Relaxed structures: monolayer BiOI on Cd(0001)

The learned potential PET-MAD placed the sheet on the contact. DFT then relaxed the sheet and the contact's outer planes.

The sheet on a slab of the contact (Bi14Cd60I14O14), relaxed in r2SCAN+rVV10:
102
Lattice="3.9845 7.9689 0 -11.9534 3.9845 0 0 0 32.4354" pbc="T T F"
Cd -1.505 0.708 7.149
Cd -6.021 2.833 7.149
Cd -3.099 3.099 7.149
Cd -0.177 3.365 7.149
Cd -10.537 4.958 7.149
Cd -7.615 5.224 7.149
Cd -4.693 5.49 7.149
Cd -1.771 5.755 7.149
Cd 1.151 6.021 7.149
Cd -9.209 7.615 7.149
Cd -6.287 7.88 7.149
Cd -3.365 8.146 7.149
Cd -0.443 8.412 7.149
Cd -7.88 10.271 7.149
Cd -4.958 10.537 7.149
Cd 0 0 10.011
Cd -4.516 2.125 10.011
Cd -1.594 2.391 10.011
Cd 1.328 2.656 10.011
Cd -9.031 4.25 10.011
Cd -6.109 4.516 10.011
Cd -3.188 4.781 10.011
Cd -0.266 5.047 10.011
Cd 2.656 5.313 10.011
Cd -7.703 6.906 10.011
Cd -4.781 7.172 10.011
Cd -1.859 7.438 10.011
Cd 1.063 7.703 10.011
Cd -6.375 9.563 10.011
Cd -3.453 9.828 10.011
Cd -1.505 0.708 12.81
Cd -6.021 2.833 12.81
Cd -3.099 3.099 12.81
Cd -0.177 3.365 12.81
Cd -10.537 4.958 12.81
Cd -7.615 5.224 12.81
Cd -4.693 5.49 12.81
Cd -1.771 5.755 12.81
Cd 1.151 6.021 12.81
Cd -9.209 7.615 12.81
Cd -6.287 7.88 12.81
Cd -3.365 8.146 12.81
Cd -0.443 8.412 12.81
Cd -7.88 10.271 12.81
Cd -4.958 10.537 12.81
Cd -4.53 2.105 15.692
Cd -1.608 2.371 15.681
Cd 1.316 2.638 15.705
Cd -9.044 4.232 15.721
Cd -6.121 4.498 15.692
Cd -3.201 4.763 15.747
Cd -0.281 5.029 15.733
Cd 2.644 5.294 15.691
Cd -7.715 6.887 15.722
Cd -4.794 7.153 15.718
Cd -1.873 7.419 15.687
Cd 1.049 7.683 15.739
Cd -6.385 9.546 15.696
Cd -3.464 9.81 15.694
Cd 3.97 7.949 15.79
I -11.853 4.067 19.225
I -7.872 4.069 19.22
I -3.877 4.076 19.222
I 0.101 4.074 19.215
I -7.867 8.052 19.215
I -3.886 8.05 19.22
I 0.11 8.053 19.218
Bi -5.876 2.077 21.109
Bi -1.891 2.078 21.105
Bi -9.854 6.063 21.107
Bi -5.873 6.064 21.105
Bi -1.891 6.06 21.105
Bi 2.091 6.062 21.105
Bi -5.873 10.045 21.105
O -3.882 2.078 22.309
O 0.102 2.078 22.309
O -9.858 4.07 22.309
O -5.875 4.069 22.309
O -1.89 4.07 22.31
O -7.867 6.063 22.311
O -3.882 6.062 22.311
O 0.103 6.062 22.311
O -9.859 8.054 22.31
O -5.874 8.054 22.311
O -1.889 8.056 22.309
O 2.095 8.055 22.31
O -7.866 10.046 22.31
O -3.881 10.046 22.31
Bi -11.851 4.07 23.536
Bi -7.867 4.071 23.538
Bi -3.882 4.069 23.538
Bi 0.103 4.068 23.538
Bi -7.867 8.057 23.539
Bi -3.882 8.053 23.539
Bi 0.103 8.054 23.538
I -5.874 2.078 25.377
I -1.89 2.079 25.377
I -9.859 6.062 25.377
I -5.874 6.062 25.376
I -1.89 6.063 25.376
I 2.095 6.063 25.377
I -5.873 10.047 25.377

The sheet on a slab of the contact (Bi14Cd75I14O14), relaxed in r2SCAN+rVV10:
117
Lattice="3.9845 7.9689 0 -11.9534 3.9845 0 0 0 35.3892" pbc="T T F"
Cd 0 0 7.139
Cd -4.516 2.125 7.139
Cd -1.594 2.391 7.139
Cd 1.328 2.656 7.139
Cd -9.031 4.25 7.139
Cd -6.109 4.516 7.139
Cd -3.188 4.781 7.139
Cd -0.266 5.047 7.139
Cd 2.656 5.313 7.139
Cd -7.703 6.906 7.139
Cd -4.781 7.172 7.139
Cd -1.859 7.438 7.139
Cd 1.063 7.703 7.139
Cd -6.375 9.563 7.139
Cd -3.453 9.828 7.139
Cd -1.505 0.708 10.028
Cd -6.021 2.833 10.028
Cd -3.099 3.099 10.028
Cd -0.177 3.365 10.028
Cd -10.537 4.958 10.028
Cd -7.615 5.224 10.028
Cd -4.693 5.49 10.028
Cd -1.771 5.755 10.028
Cd 1.151 6.021 10.028
Cd -9.209 7.615 10.028
Cd -6.287 7.88 10.028
Cd -3.365 8.146 10.028
Cd -0.443 8.412 10.028
Cd -7.88 10.271 10.028
Cd -4.958 10.537 10.028
Cd 0 0 12.88
Cd -4.516 2.125 12.88
Cd -1.594 2.391 12.88
Cd 1.328 2.656 12.88
Cd -9.031 4.25 12.88
Cd -6.109 4.516 12.88
Cd -3.188 4.781 12.88
Cd -0.266 5.047 12.88
Cd 2.656 5.313 12.88
Cd -7.703 6.906 12.88
Cd -4.781 7.172 12.88
Cd -1.859 7.438 12.88
Cd 1.063 7.703 12.88
Cd -6.375 9.563 12.88
Cd -3.453 9.828 12.88
Cd -1.505 0.708 15.739
Cd -6.021 2.833 15.739
Cd -3.099 3.099 15.739
Cd -0.177 3.365 15.739
Cd -10.537 4.958 15.739
Cd -7.615 5.224 15.739
Cd -4.693 5.49 15.739
Cd -1.771 5.755 15.739
Cd 1.151 6.021 15.739
Cd -9.209 7.615 15.739
Cd -6.287 7.88 15.739
Cd -3.365 8.146 15.739
Cd -0.443 8.412 15.739
Cd -7.88 10.271 15.739
Cd -4.958 10.537 15.739
Cd -1.601 2.367 18.601
Cd -6.113 4.498 18.621
Cd -10.63 6.618 18.645
Cd -1.865 7.412 18.605
Cd -9.304 9.277 18.634
Cd -6.377 9.544 18.624
Cd -4.523 2.102 18.654
Cd -9.036 4.23 18.688
Cd -3.192 4.757 18.727
Cd -0.274 5.024 18.715
Cd -7.707 6.887 18.694
Cd -4.786 7.151 18.69
Cd 1.056 7.68 18.71
Cd -3.455 9.806 18.663
Cd -7.976 11.932 18.77
I -11.866 4.064 22.179
I -7.887 4.065 22.171
I -3.891 4.073 22.173
I 0.087 4.071 22.165
I -7.881 8.046 22.165
I -3.9 8.046 22.171
I 0.097 8.051 22.17
Bi -5.891 2.074 24.066
Bi -1.905 2.075 24.061
Bi -9.867 6.059 24.063
Bi -5.888 6.061 24.062
Bi -1.904 6.057 24.062
Bi 2.077 6.058 24.062
Bi -5.887 10.041 24.061
O -3.897 2.075 25.265
O 0.088 2.074 25.265
O -9.872 4.066 25.264
O -5.889 4.065 25.264
O -1.904 4.067 25.265
O -7.882 6.059 25.266
O -3.896 6.059 25.266
O 0.089 6.058 25.266
O -5.889 8.05 25.266
O -9.873 8.05 25.265
O -1.903 8.052 25.264
O 2.081 8.051 25.264
O -7.88 10.042 25.265
O -3.895 10.042 25.265
Bi -11.865 4.066 26.492
Bi -7.881 4.067 26.494
Bi -3.896 4.066 26.494
Bi 0.089 4.064 26.494
Bi -3.896 8.049 26.495
Bi -7.881 8.053 26.495
Bi 0.089 8.05 26.494
I -5.888 2.075 28.334
I -1.904 2.075 28.334
I -9.872 6.058 28.334
I -5.888 6.058 28.333
I -1.903 6.06 28.334
I 2.081 6.059 28.334
I -5.887 10.043 28.334
